Relaxed structures: SrZrO3/PbHfO3 on CaZrO3(001)

Each layer is strained to the substrate's lattice, and an alloy is one ordered cell. In a superlattice, the layers' middles were held while the interfaces relaxed.

A superlattice of the two layers (Hf11O72Pb11Sr13Zr13), relaxed in r2SCAN:
120
Lattice="5.671 0 0 0 5.671 0 0 -0.1334 50.3738" pbc="T T T"
O 3.932 1.091 0.141
O 4.58 3.937 0.156
Pb 2.778 0.062 2.113
O 2.586 2.747 2.12
Pb 0.055 2.857 2.123
O 0.243 5.66 2.104
O 4.552 1.69 4.099
O 3.958 4.522 4.081
Hf 2.831 2.815 4.214
Hf 0.005 5.649 4.207
O 1.73 1.079 4.345
O 1.104 3.914 4.321
O 3.032 2.809 6.32
Pb 5.613 2.806 6.321
Pb 2.897 5.63 6.324
O 5.473 5.621 6.317
O 1.111 1.676 8.32
O 1.725 4.511 8.32
Hf 2.836 2.787 8.424
Hf 0 5.622 8.424
O 3.946 1.063 8.527
O 4.56 3.898 8.527
Pb 0.059 2.775 10.529
O 2.641 2.775 10.529
O 0.195 5.61 10.529
Pb 2.777 5.61 10.529
O 4.56 1.651 12.532
O 3.946 4.487 12.532
Hf 2.836 2.763 12.635
Hf 0 5.598 12.635
O 1.725 1.039 12.739
O 1.111 3.874 12.739
O 3.03 2.751 14.741
Pb 5.612 2.751 14.741
Pb 2.894 5.586 14.741
O 5.476 5.586 14.741
O 1.727 4.465 16.706
O 1.114 1.629 16.777
Hf 2.838 2.742 16.845
Hf 0.003 5.577 16.846
O 4.571 3.843 16.925
O 3.956 1.024 16.972
Pb 0.06 2.773 18.917
O 2.634 2.842 18.946
O 0.195 5.455 18.948
Pb 2.777 5.522 18.982
O 4.552 1.608 20.886
O 3.931 4.458 21.01
O 1.717 1.003 21.142
Hf 2.834 2.717 21.054
Hf 5.659 5.552 21.055
O 1.148 3.873 21.251
O 5.447 0.006 23.141
O 3.067 2.622 23.145
Pb 5.592 2.618 23.15
Sr 2.846 5.558 23.126
O 1.754 4.462 25.047
O 1.069 1.615 25.134
Zr 2.803 2.68 25.268
Zr 0.007 5.502 25.262
O 3.941 0.979 25.475
O 4.525 3.829 25.498
Sr 2.841 5.381 27.341
Sr 5.643 2.532 27.355
O 2.511 2.789 27.356
O 0.308 5.595 27.352
O 3.954 0.986 29.177
O 4.547 3.816 29.196
Zr 5.661 5.532 29.449
Zr 2.834 2.701 29.451
O 1.123 1.57 29.703
O 1.705 4.407 29.715
Sr 2.814 0.026 31.537
O 3.18 2.611 31.539
Sr 0.017 2.86 31.535
O 5.319 5.453 31.539
O 1.129 1.573 33.355
O 1.706 4.408 33.355
Zr 2.836 2.702 33.63
Zr 0 5.538 33.63
O 3.965 0.996 33.905
O 4.542 3.832 33.905
O 0.351 -0.048 35.723
Sr 5.651 2.54 35.723
O 2.484 2.788 35.723
Sr 2.855 5.375 35.723
O 3.965 0.996 37.541
O 4.542 3.832 37.541
Zr 2.836 2.702 37.816
Zr 0 5.538 37.816
O 1.129 1.573 38.091
O 1.706 4.408 38.091
Sr 2.816 0.029 39.909
O 3.187 2.616 39.909
Sr 0.02 2.864 39.909
O 5.32 5.452 39.909
O 1.129 1.574 41.728
O 1.706 4.41 41.729
Zr 2.837 2.704 42
Zr 5.669 5.539 42.001
O 3.962 0.995 42.273
O 4.544 3.83 42.273
O 0.342 -0.046 44.094
Sr 5.653 2.545 44.096
O 2.491 2.788 44.092
Sr 2.852 5.381 44.097
O 3.959 0.994 45.93
O 4.545 3.831 45.926
Zr 2.831 2.706 46.183
Zr 0.002 5.54 46.187
O 1.12 1.584 46.444
O 1.714 4.421 46.441
Sr 2.814 0.027 48.286
O 3.15 2.635 48.277
Sr 0.016 2.859 48.286
O 5.359 5.463 48.288
O 1.146 1.545 50.114
O 1.677 4.391 50.125
Hf 5.653 -0.11 50.358
Zr 2.851 2.73 50.361
